Relaxed point defects in AgYSe2 (P212121)

Each is one defect in a periodic cell, named by the atoms that it adds and removes. Nearby atoms may have rearranged, and its site needn't be the most stable one. Unless it was free, the lattice is the bulk crystal's, which may come from another functional.

Y in place of one Se atom (Ag16Se31Y17, charge +1), relaxed in r2SCAN:
64
Lattice="8.4899 -6.818 0 -8.4899 -6.818 0 0 0 -13.7862" pbc="T T T"
Se -2.988 -6.768 -13.392
Se 1.183 -6.715 -13.398
Se 5.424 -6.705 -13.375
Se -7.319 -6.835 -13.275
Ag -4.19 -8.763 -12.061
Ag 0.036 -8.814 -12.142
Ag 4.207 -8.846 -12.087
Y -0.94 -12.206 -11.973
Y -5.122 -5.409 -12.021
Y -0.902 -5.389 -11.989
Y 3.29 -5.374 -12.014
Ag -0.085 -2.019 -11.912
Se -3.058 -10.774 -10.669
Se 1.197 -10.803 -10.683
Se -3.062 -3.995 -10.642
Se 1.208 -3.971 -10.606
Se -5.443 -7.42 -10.014
Se -1.123 -7.43 -10.033
Se 3.208 -7.374 -10.011
Se 7.373 -7.356 -9.906
Y -3.312 -8.727 -8.706
Y 1.072 -8.746 -8.738
Ag -0.01 -5.397 -8.697
Ag -4.406 -5.327 -8.692
Ag 0.305 -12.23 -8.575
Y 5.223 -8.834 -8.648
Ag 4.372 -5.36 -8.618
Y 0.969 -1.981 -8.585
Se -1.101 -9.967 -7.348
Se 3.084 -10.123 -7.211
Se -1.133 -3.377 -7.23
Se 3.14 -3.321 -7.216
Se 1.124 -6.767 -6.662
Se -3.417 -6.772 -6.584
Se 5.416 -6.871 -6.527
Se -7.497 -6.827 -6.369
Y -1.122 -7.76 -5.311
Y 3.113 -8.159 -5.161
Ag -2.407 -4.703 -5.215
Y -0.394 -11.366 -5.085
Ag 1.807 -4.773 -5.087
Y -1.119 -1.558 -5.063
Y -5.234 -8.321 -5.023
Ag 4.603 -4.961 -4.99
Ag 2.592 -11.119 -4.354
Se -2.843 -9.706 -3.914
Se -3.341 -2.749 -3.694
Se 1.045 -2.726 -3.664
Ag 0.787 -9.204 -3.447
Se -0.995 -5.96 -3.192
Se 3.217 -6.272 -3.054
Se 7.567 -6.334 -2.989
Se -4.976 -6.45 -2.927
Y 1.174 -4.81 -1.677
Y 5.406 -4.828 -1.747
Y 1.327 -11.874 -1.623
Ag 6.241 -8.287 -1.581
Ag -1.164 -8.045 -1.639
Y -3.081 -4.787 -1.624
Ag -6.313 -8.253 -1.536
Se -0.856 -10.359 -0.458
Se 3.348 -3.473 -0.352
Se 3.225 -10.308 -0.339
Se -0.939 -3.429 -0.29

Y in place of one Se atom (Ag16Se31Y17, charge +3), relaxed in r2SCAN:
64
Lattice="8.4899 -6.818 0 -8.4899 -6.818 0 0 0 -13.7862" pbc="T T T"
Se 1.052 -6.914 -13.673
Se -2.991 -6.837 -13.551
Se 5.497 -6.85 -13.501
Se -7.265 -6.912 -13.363
Ag -4.262 -8.966 -12.071
Ag -0.005 -8.864 -12.072
Ag 4.399 -8.91 -12.093
Y 3.396 -5.56 -12.096
Y -5.15 -5.465 -12.017
Y -0.866 -5.465 -12.025
Ag -0.017 -2.169 -11.964
Y -0.914 -12.449 -11.891
Se 1.226 -10.867 -10.751
Se -3.041 -10.949 -10.695
Se 1.298 -4.182 -10.729
Se -3.019 -4.144 -10.712
Se -5.311 -7.559 -10.066
Se 3.248 -7.521 -10.097
Se -1.047 -7.502 -10.049
Se 7.545 -7.569 -9.923
Ag 0.966 -12.591 -8.85
Y -3.15 -8.896 -8.698
Y 1.161 -8.852 -8.685
Y 5.337 -8.933 -8.7
Ag 0.117 -5.513 -8.701
Ag 4.359 -5.503 -8.656
Ag -4.404 -5.388 -8.722
Y 1.126 -2.242 -8.621
Se -1.037 -3.504 -7.289
Se 3.214 -10.167 -7.23
Se -0.968 -9.966 -7.167
Se 3.333 -3.389 -7.189
Se -3.288 -6.789 -6.671
Se -7.328 -7.018 -6.558
Se 5.479 -6.923 -6.638
Se 1.229 -6.813 -6.612
Ag -0.884 -12.124 -5.851
Y -1.082 -7.798 -5.408
Y 3.362 -8.148 -5.327
Ag -2.438 -4.65 -5.3
Ag 2.571 -4.902 -5.154
Y -0.982 -1.571 -5.228
Y -5.2 -8.198 -5.102
Ag 0.098 -10.184 -3.908
Se 1.152 -2.891 -3.917
Se -3.181 -2.651 -3.728
Se -2.809 -9.342 -3.533
Se -0.824 -12.893 -3.251
Se -0.992 -5.948 -3.253
Se -5.286 -6.031 -3.217
Se 3.243 -6.36 -3.075
Ag 1.861 -8.685 -2.485
Ag 1.141 -1.208 -1.973
Y 5.386 -4.937 -1.845
Y 1.186 -4.763 -1.812
Y -3.17 -4.683 -1.784
Ag 6.614 -8.194 -1.748
Ag -4.468 -8.063 -1.729
Y 1.228 -11.727 -1.537
Y -1.097 -8.106 -1.49
Se 3.312 -3.551 -0.406
Se 3.25 -10.269 -0.329
Se -0.934 -3.493 -0.345
Se -1.029 -10.526 -0.219

Y in place of one Se atom (Ag16Se31Y17, charge +5), loosely relaxed in r2SCAN:
64
Lattice="8.4899 -6.818 0 -8.4899 -6.818 0 0 0 -13.7862" pbc="T T T"
Se -3.154 -6.875 -13.487
Se -7.446 -6.824 -13.474
Se 5.186 -6.812 -13.465
Se 1.113 -6.849 -13.448
Y -1.112 -12.394 -12.111
Ag -0.149 -8.946 -12.132
Ag 4.017 -8.883 -12.054
Y -5.282 -5.543 -12.094
Y -1.036 -5.526 -12.116
Ag 0.058 -2.103 -12.088
Ag -4.302 -8.907 -12.031
Y 3.179 -5.436 -11.97
Se 1.038 -11.018 -10.794
Se -3.145 -4.097 -10.703
Se -3.13 -10.926 -10.646
Se 1.017 -4.126 -10.636
Se 7.271 -7.572 -10.042
Se -5.388 -7.499 -10.005
Se -1.118 -7.538 -9.995
Se 3.074 -7.476 -9.95
Y 1.004 -9.076 -8.951
Ag -1.029 -5.108 -9.021
Y 0.953 -2.019 -8.761
Ag -0.155 -12.308 -8.739
Y -3.286 -8.892 -8.715
Y 5.171 -8.916 -8.694
Ag -4.201 -5.443 -8.664
Ag 4.373 -5.498 -8.634
Se -1.064 -10.078 -7.26
Se 3.038 -10.166 -7.249
Se 2.961 -3.479 -7.137
Se -0.962 -3.469 -7.029
Se 5.236 -7 -6.553
Se -7.557 -6.858 -6.606
Se -3.292 -6.944 -6.605
Y 1.085 -4.701 -5.389
Ag 4.695 -4.649 -5.314
Ag -0.867 -11.65 -5.222
Ag 2.088 -11.618 -5.209
Y -5.444 -8.07 -5.151
Ag -2.375 -4.887 -5.187
Y -1.144 -1.325 -5.078
Y 3.332 -8.488 -4.994
Y -1.442 -8.382 -5.027
Se 0.94 -9.515 -3.855
Se -3.139 -2.816 -3.67
Se 0.986 -2.657 -3.659
Se -3.44 -9.468 -3.585
Se 2.956 -6.026 -3.554
Se -0.837 -6.132 -3.408
Se -5.291 -6.12 -3.175
Se 7.421 -6.214 -3.061
Y 5.251 -4.883 -1.757
Y 1.075 -11.646 -1.738
Ag 1.87 -8.358 -1.662
Ag -1.958 -8.145 -1.685
Y -3.145 -4.898 -1.735
Ag 6.284 -8.253 -1.567
Ag -6.164 -8.129 -1.614
Y 1.098 -4.827 -1.609
Se -1.119 -10.379 -0.399
Se 3.23 -10.358 -0.366
Se -1.055 -3.549 -0.367
Se 3.194 -3.512 -0.332

Y in place of one Se atom (Ag16Se31Y17, charge -1), relaxed in r2SCAN:
64
Lattice="8.4899 -6.818 0 -8.4899 -6.818 0 0 0 -13.7862" pbc="T T T"
Se 1.162 -6.701 -13.355
Se -7.351 -6.723 -13.331
Se -3.073 -6.689 -13.344
Se 5.391 -6.721 -13.335
Ag -4.201 -8.753 -12.078
Ag 4.087 -8.79 -12.057
Ag 0.023 -8.726 -11.994
Y -5.179 -5.352 -12.033
Y -0.943 -5.374 -12.011
Y 3.261 -5.343 -11.999
Ag -0.047 -1.923 -11.979
Y -0.946 -12.221 -11.933
Se -3.071 -3.937 -10.693
Se 1.175 -3.903 -10.655
Se 1.178 -10.773 -10.63
Se -3.097 -10.743 -10.634
Se -5.436 -7.375 -10.01
Se -1.151 -7.341 -9.973
Se 3.161 -7.321 -9.975
Se 7.379 -7.351 -9.888
Y 5.23 -8.824 -8.692
Y 1.027 -8.71 -8.67
Ag -4.254 -5.358 -8.701
Ag 0.105 -5.324 -8.69
Y -3.305 -8.695 -8.647
Ag 4.328 -5.279 -8.602
Y 0.992 -1.952 -8.59
Ag 0.181 -12.15 -8.538
Se 3.137 -10.115 -7.315
Se -1.138 -9.998 -7.301
Se -1.129 -3.329 -7.223
Se 3.113 -3.243 -7.194
Se 1.114 -6.702 -6.665
Se 5.521 -6.794 -6.648
Se -3.338 -6.728 -6.536
Se -7.486 -6.768 -6.383
Y 3.23 -8.13 -5.318
Y -1.064 -7.859 -5.243
Ag -2.075 -4.773 -5.078
Y -1.105 -1.48 -5.069
Y -0.292 -11.32 -5.014
Y -5.309 -8.179 -5.029
Ag 2.047 -4.854 -5.012
Ag 4.858 -5.253 -4.755
Ag 2.851 -11.213 -4.47
Se -3.167 -9.707 -3.94
Ag 1.164 -9.268 -3.796
Se -3.255 -2.776 -3.762
Se 1.011 -2.803 -3.736
Se 3.229 -6.392 -2.982
Se -1.055 -6.198 -3.018
Se 7.509 -6.314 -2.939
Se -5.116 -6.429 -2.831
Ag -1.033 -9.164 -2.421
Y 1.12 -4.881 -1.706
Y -3.127 -4.814 -1.654
Y 1.133 -11.56 -1.644
Ag -6.543 -8.288 -1.581
Ag 6.176 -8.302 -1.592
Y 5.383 -4.78 -1.638
Se 3.224 -10.237 -0.347
Se 3.247 -3.459 -0.348
Se -0.96 -3.435 -0.32
Se -1.106 -10.273 -0.1

Y in place of one Se atom (Ag16Se31Y17, charge -3), loosely relaxed in r2SCAN:
64
Lattice="8.4899 -6.818 0 -8.4899 -6.818 0 0 0 -13.7862" pbc="T T T"
Se 1.154 -6.659 -13.423
Se 5.426 -6.742 -13.379
Se -3.06 -6.685 -13.325
Se -7.278 -6.715 -13.228
Ag -4.293 -8.772 -12.162
Y 3.284 -5.336 -12.103
Ag 4.161 -8.781 -12.049
Ag 0.064 -8.68 -11.993
Y -0.914 -5.381 -12.014
Y -5.15 -5.339 -11.982
Ag -0.044 -1.952 -11.986
Y -0.941 -12.226 -11.94
Se -3.105 -10.72 -10.678
Se -3.031 -3.972 -10.677
Se 1.197 -3.915 -10.652
Se 1.159 -10.768 -10.6
Se 3.067 -7.366 -10.08
Se -5.433 -7.402 -9.998
Se -1.149 -7.333 -9.954
Se 7.319 -7.387 -9.931
Ag 4.166 -5.227 -8.776
Y 5.158 -8.866 -8.685
Ag -4.284 -5.36 -8.691
Ag 0.107 -12.184 -8.578
Y -3.296 -8.708 -8.629
Y 0.992 -8.697 -8.608
Ag 0.108 -5.285 -8.627
Y 0.929 -1.934 -8.571
Se 3.075 -10.15 -7.286
Se -1.165 -10.038 -7.262
Se -1.176 -3.254 -7.199
Se 3.08 -3.212 -7.219
Se 5.183 -6.819 -6.887
Se 1.039 -6.705 -6.588
Se -3.359 -6.71 -6.54
Se -7.559 -6.721 -6.407
Y 3.184 -8.122 -5.289
Y -1.17 -7.909 -5.201
Ag -2.003 -4.736 -5.057
Y -1.281 -1.216 -5.055
Y -5.361 -8.148 -5.018
Ag 2.392 -4.757 -5.036
Y -0.365 -11.367 -4.881
Ag 5.336 -5.609 -4.6
Ag 2.87 -11.152 -4.273
Se -3.281 -9.684 -3.976
Se 0.936 -2.805 -3.854
Ag 1.095 -9.246 -3.753
Se -3.266 -2.755 -3.748
Se 3.149 -6.391 -3.01
Se -1.036 -6.179 -3.018
Se -5.041 -6.442 -2.81
Se 7.98 -6.515 -2.709
Ag -1.14 -9.166 -2.412
Y 5.54 -4.893 -1.825
Y 1.158 -4.791 -1.797
Ag -6.64 -8.266 -1.654
Y -3.104 -4.815 -1.656
Ag 6.268 -8.296 -1.64
Y 1.152 -11.509 -1.531
Se 3.328 -3.464 -0.468
Se 3.296 -10.229 -0.294
Se -0.948 -3.442 -0.308
Se -1.09 -10.258 -0.066

Y in place of one Se atom (Ag16Se31Y17, charge +2, atomic moments summing to 0.6 μB), relaxed in r2SCAN:
64
Lattice="8.4899 -6.818 0 -8.4899 -6.818 0 0 0 -13.7862" pbc="T T T"
Se -2.999 -6.753 -13.358
Se 5.445 -6.698 -13.381
Se -7.272 -6.842 -13.303
Se 1.227 -6.708 -13.312
Ag -0.029 -8.869 -12.102
Ag 4.255 -8.832 -12.148
Y -0.9 -12.217 -12.018
Ag -4.211 -8.766 -12.036
Y -5.097 -5.352 -12.035
Y -0.897 -5.354 -11.964
Y 3.341 -5.337 -11.978
Ag -0.074 -1.994 -11.951
Se -2.999 -10.756 -10.69
Se 1.225 -10.798 -10.71
Se -3.034 -3.929 -10.64
Se 1.226 -3.921 -10.627
Se -5.413 -7.356 -10.017
Se -1.056 -7.395 -10.025
Se 3.275 -7.371 -9.983
Se 7.405 -7.326 -9.923
Y 1.134 -8.76 -8.765
Y -3.278 -8.694 -8.76
Ag 0.084 -5.37 -8.695
Ag -4.324 -5.279 -8.693
Ag 0.279 -12.199 -8.587
Y 5.317 -8.789 -8.616
Ag 4.38 -5.349 -8.624
Y 1.004 -1.941 -8.602
Se -1.062 -9.998 -7.434
Se 3.19 -3.283 -7.285
Se 3.167 -10.1 -7.172
Se -1.063 -3.366 -7.25
Se 1.172 -6.837 -6.653
Se -3.325 -6.746 -6.606
Se -7.486 -6.786 -6.357
Se 5.511 -6.754 -6.405
Y -1.126 -7.907 -5.417
Y -0.876 -11.596 -5.194
Y 3.245 -8.093 -5.154
Ag -2.179 -4.771 -5.186
Y -5.223 -8.277 -5.105
Ag 4.028 -4.785 -5.11
Y -1.031 -1.633 -5.008
Ag 1.173 -5.093 -4.761
Ag 2.176 -11.042 -4.644
Se -2.886 -9.777 -3.984
Se -3.308 -2.854 -3.748
Se 1.156 -2.747 -3.658
Ag 0.534 -9.317 -3.273
Se -5.071 -6.263 -3.136
Se -0.897 -6.233 -3.146
Se 3.2 -6.31 -3.008
Se 7.55 -6.396 -2.944
Y 5.377 -4.843 -1.778
Y -3.059 -4.851 -1.666
Y 1.311 -11.887 -1.645
Ag 6.136 -8.34 -1.612
Ag -6.109 -8.15 -1.59
Y 1.186 -4.799 -1.59
Ag -0.858 -7.782 -0.987
Se -0.845 -10.366 -0.536
Se 3.264 -10.327 -0.396
Se -0.96 -3.449 -0.318
Se 3.365 -3.449 -0.35

Y in place of one Se atom (Ag16Se31Y17, charge +4, atomic moments summing to 0.4 μB), loosely relaxed in r2SCAN:
64
Lattice="8.4899 -6.818 0 -8.4899 -6.818 0 0 0 -13.7862" pbc="T T T"
Se -3.167 -6.847 -13.492
Se 1.113 -6.821 -13.462
Se 5.226 -6.785 -13.462
Se -7.436 -6.82 -13.442
Y -1.082 -12.348 -12.077
Ag -0.107 -8.929 -12.126
Ag 4.067 -8.862 -12.07
Y -5.284 -5.513 -12.07
Y -1.039 -5.514 -12.126
Ag 0.024 -2.096 -12.069
Ag -4.308 -8.884 -12.027
Y 3.189 -5.431 -11.984
Se 1.063 -10.957 -10.734
Se -3.131 -4.086 -10.698
Se -3.141 -10.915 -10.642
Se 1.021 -4.119 -10.639
Se -5.402 -7.492 -9.993
Se -1.155 -7.544 -10.023
Se 3.081 -7.479 -9.969
Se 7.277 -7.55 -10.017
Ag -0.991 -5.148 -9.008
Y 0.979 -8.982 -8.848
Ag -0.089 -12.317 -8.7
Y -3.301 -8.894 -8.699
Y 5.164 -8.911 -8.686
Ag -4.172 -5.452 -8.66
Y 0.943 -2.022 -8.734
Ag 4.343 -5.505 -8.629
Se 3.042 -10.197 -7.27
Se -1.105 -10.133 -7.277
Se 2.96 -3.501 -7.157
Se -0.975 -3.493 -7.033
Se 5.266 -7.001 -6.56
Se -7.551 -6.911 -6.559
Se -3.293 -6.944 -6.597
Y 1.081 -4.849 -5.461
Ag 4.654 -4.68 -5.326
Ag -0.898 -11.667 -5.191
Ag 2.089 -11.645 -5.203
Ag -2.398 -4.868 -5.16
Y 3.174 -8.379 -5.113
Y -1.267 -8.293 -5.126
Y -5.408 -8.15 -5.119
Y -1.169 -1.391 -5.04
Se 0.944 -9.579 -3.808
Se -3.282 -9.488 -3.675
Se -3.298 -2.801 -3.72
Se 0.988 -2.738 -3.721
Se 2.996 -6.028 -3.48
Se -0.873 -6.109 -3.356
Se -5.291 -6.169 -3.154
Se 7.431 -6.261 -3.034
Y -3.155 -4.868 -1.752
Y 5.268 -4.851 -1.778
Y 1.079 -11.659 -1.727
Ag 1.935 -8.301 -1.691
Ag -1.96 -8.138 -1.69
Ag 6.189 -8.282 -1.626
Ag -6.247 -8.166 -1.649
Y 1.097 -4.781 -1.642
Se -1.101 -10.364 -0.385
Se 3.218 -10.344 -0.358
Se -1.069 -3.516 -0.367
Se 3.21 -3.49 -0.336

Y in place of one Se atom (Ag16Se31Y17, charge -2, atomic moments summing to 0.6 μB), relaxed in r2SCAN:
64
Lattice="8.4899 -6.818 0 -8.4899 -6.818 0 0 0 -13.7862" pbc="T T T"
Se -7.353 -6.718 -13.343
Se -3.069 -6.685 -13.333
Se 1.161 -6.701 -13.35
Se 5.393 -6.719 -13.329
Ag 4.079 -8.786 -12.057
Ag -4.231 -8.739 -12.076
Ag 0.016 -8.712 -11.978
Y -0.939 -5.364 -12.001
Y -5.182 -5.348 -12.039
Y 3.262 -5.336 -11.996
Ag -0.037 -1.917 -11.971
Y -0.949 -12.211 -11.939
Se -3.072 -3.926 -10.701
Se 1.176 -10.767 -10.634
Se -3.103 -10.728 -10.642
Se 1.176 -3.899 -10.644
Se -5.46 -7.356 -10.02
Se -1.16 -7.324 -9.968
Se 3.16 -7.317 -9.973
Se 7.393 -7.329 -9.888
Y 5.25 -8.81 -8.689
Y 1.017 -8.712 -8.66
Ag -4.244 -5.351 -8.702
Ag 0.12 -5.328 -8.669
Y -3.326 -8.673 -8.631
Ag 4.344 -5.283 -8.61
Y 0.998 -1.939 -8.561
Ag 0.19 -12.125 -8.518
Se 3.149 -10.092 -7.324
Se -1.166 -9.981 -7.328
Se -1.134 -3.33 -7.227
Se 3.116 -3.266 -7.193
Se 5.544 -6.781 -6.652
Se 1.099 -6.728 -6.645
Se -3.362 -6.708 -6.532
Se -7.477 -6.766 -6.382
Y 3.246 -8.133 -5.311
Y -1.093 -7.897 -5.253
Ag -2.041 -4.788 -5.066
Y -1.076 -1.472 -5.074
Y -0.36 -11.326 -5.028
Y -5.328 -8.195 -5.045
Ag 2.099 -4.85 -5.046
Ag 4.873 -5.274 -4.741
Ag 2.822 -11.246 -4.493
Se -3.168 -9.719 -3.942
Ag 1.161 -9.285 -3.819
Se -3.248 -2.792 -3.768
Se 0.999 -2.845 -3.737
Se 3.246 -6.387 -2.963
Se -1.052 -6.227 -2.989
Se 7.521 -6.327 -2.922
Se -5.115 -6.449 -2.828
Ag -1.019 -9.147 -2.417
Y 1.131 -11.55 -1.668
Y 1.12 -4.888 -1.708
Y -3.129 -4.828 -1.667
Ag -6.566 -8.305 -1.599
Ag 6.158 -8.308 -1.594
Y 5.403 -4.774 -1.642
Se 3.232 -10.241 -0.352
Se 3.251 -3.46 -0.349
Se -0.96 -3.436 -0.319
Se -1.098 -10.259 -0.099

Y in place of one Ag atom (Ag15Se32Y17, charge +2), loosely relaxed in r2SCAN:
64
Lattice="8.4899 -6.818 0 -8.4899 -6.818 0 0 0 -13.7862" pbc="T T T"
Se -7.384 -6.754 -13.377
Se -3.17 -6.768 -13.398
Se 1.113 -6.753 -13.433
Se 5.38 -6.772 -13.418
Ag -0.23 -8.705 -12.164
Y -1.038 -12.191 -12.088
Ag 4.236 -8.857 -12.135
Y -5.237 -5.357 -12.056
Y -1.007 -5.38 -12.086
Y 3.254 -5.389 -12.085
Ag -4.37 -8.771 -12.041
Ag -0.051 -1.97 -11.962
Se 1.103 -10.652 -10.801
Se -3.152 -10.766 -10.71
Se -3.085 -3.972 -10.686
Se 1.116 -4.039 -10.674
Se 3.2 -7.399 -10.062
Se -1.265 -7.372 -10.041
Se -5.529 -7.266 -9.846
Se 7.545 -7.213 -9.808
Y 0.976 -8.499 -8.773
Y 5.293 -8.762 -8.703
Y -3.291 -8.837 -8.641
Ag -4.071 -5.378 -8.596
Ag -0.108 -5.396 -8.637
Ag 4.341 -5.408 -8.645
Y 0.998 -2.216 -8.564
Y 0.879 -12.141 -8.488
Se -0.986 -10.22 -7.392
Se 2.947 -10.235 -7.401
Se -1.208 -3.391 -7.23
Se 3.181 -3.417 -7.21
Se -3.245 -6.94 -6.516
Se 5.216 -6.931 -6.534
Se 0.982 -6.82 -6.543
Se -7.474 -7.051 -6.375
Ag -2.022 -11.678 -5.254
Ag 2.264 -11.657 -5.149
Y -1.107 -8.234 -5.134
Y 3.056 -8.22 -5.13
Ag -2.183 -4.866 -5.114
Ag 2.132 -4.819 -5.115
Y -1.232 -1.494 -5.059
Y -5.313 -8.339 -5.025
Se -3.163 -9.696 -3.814
Se 0.98 -9.67 -3.821
Se -3.361 -2.845 -3.78
Se 0.956 -2.828 -3.764
Se -5.224 -6.259 -3.091
Se -0.996 -6.234 -3.11
Se 3.246 -6.248 -3.114
Se 7.499 -6.249 -3.129
Y 1.129 -11.673 -1.769
Ag 2.016 -8.238 -1.752
Ag 6.325 -8.244 -1.752
Y 5.374 -4.861 -1.778
Y 1.128 -4.824 -1.76
Ag -6.459 -8.223 -1.697
Ag -2.182 -8.207 -1.728
Y -3.113 -4.833 -1.742
Se -1.018 -10.299 -0.406
Se 3.217 -10.29 -0.391
Se 3.25 -3.466 -0.394
Se -1.01 -3.441 -0.361

Y in place of one Ag atom (Ag15Se32Y17, charge +1, atomic moments summing to 0.7 μB), loosely relaxed in r2SCAN:
64
Lattice="8.4899 -6.818 0 -8.4899 -6.818 0 0 0 -13.7862" pbc="T T T"
Se -7.383 -6.762 -13.392
Se -3.16 -6.757 -13.396
Se 5.375 -6.766 -13.416
Se 1.115 -6.746 -13.428
Ag -0.241 -8.682 -12.163
Y -1.021 -12.196 -12.064
Ag -4.337 -8.77 -12.058
Ag 4.194 -8.828 -12.108
Y -0.999 -5.371 -12.056
Y 3.251 -5.381 -12.066
Y -5.25 -5.362 -12.039
Ag -0.049 -1.949 -11.953
Se 1.12 -10.642 -10.885
Se -3.144 -10.764 -10.716
Se -3.095 -3.957 -10.695
Se 1.127 -4.006 -10.686
Se -1.249 -7.37 -10.016
Se 3.16 -7.373 -10.035
Se -5.503 -7.283 -9.861
Se 7.504 -7.21 -9.818
Y 0.966 -8.65 -8.759
Y 5.277 -8.756 -8.703
Y 0.934 -12.101 -8.555
Y -3.275 -8.848 -8.63
Ag -4.076 -5.386 -8.606
Ag -0.065 -5.398 -8.64
Ag 4.327 -5.392 -8.639
Y 0.987 -2.13 -8.556
Se -1.047 -10.249 -7.354
Se 3.025 -10.225 -7.367
Se -1.202 -3.395 -7.24
Se 3.158 -3.412 -7.217
Se -3.257 -6.943 -6.511
Se 0.99 -6.852 -6.544
Se 5.224 -6.927 -6.53
Se -7.489 -7.023 -6.369
Ag -2.037 -11.682 -5.23
Ag 2.229 -11.655 -5.165
Y -1.103 -8.259 -5.164
Y 3.056 -8.227 -5.143
Ag -2.161 -4.861 -5.128
Ag 2.131 -4.832 -5.13
Y -1.222 -1.496 -5.071
Y -5.332 -8.34 -5.04
Se -3.181 -9.687 -3.798
Se 0.981 -9.671 -3.812
Se -3.355 -2.848 -3.782
Se 0.953 -2.843 -3.753
Se -5.225 -6.255 -3.095
Se 3.247 -6.251 -3.114
Se 7.495 -6.254 -3.115
Se -0.995 -6.245 -3.118
Y 1.133 -11.675 -1.768
Y 5.376 -4.859 -1.774
Y 1.124 -4.832 -1.759
Ag 6.313 -8.253 -1.747
Ag -6.453 -8.224 -1.708
Ag -2.183 -8.209 -1.722
Ag 2.034 -8.243 -1.746
Y -3.112 -4.842 -1.748
Se -1.016 -10.304 -0.406
Se 3.226 -10.296 -0.393
Se -1.013 -3.451 -0.361
Se 3.249 -3.469 -0.397
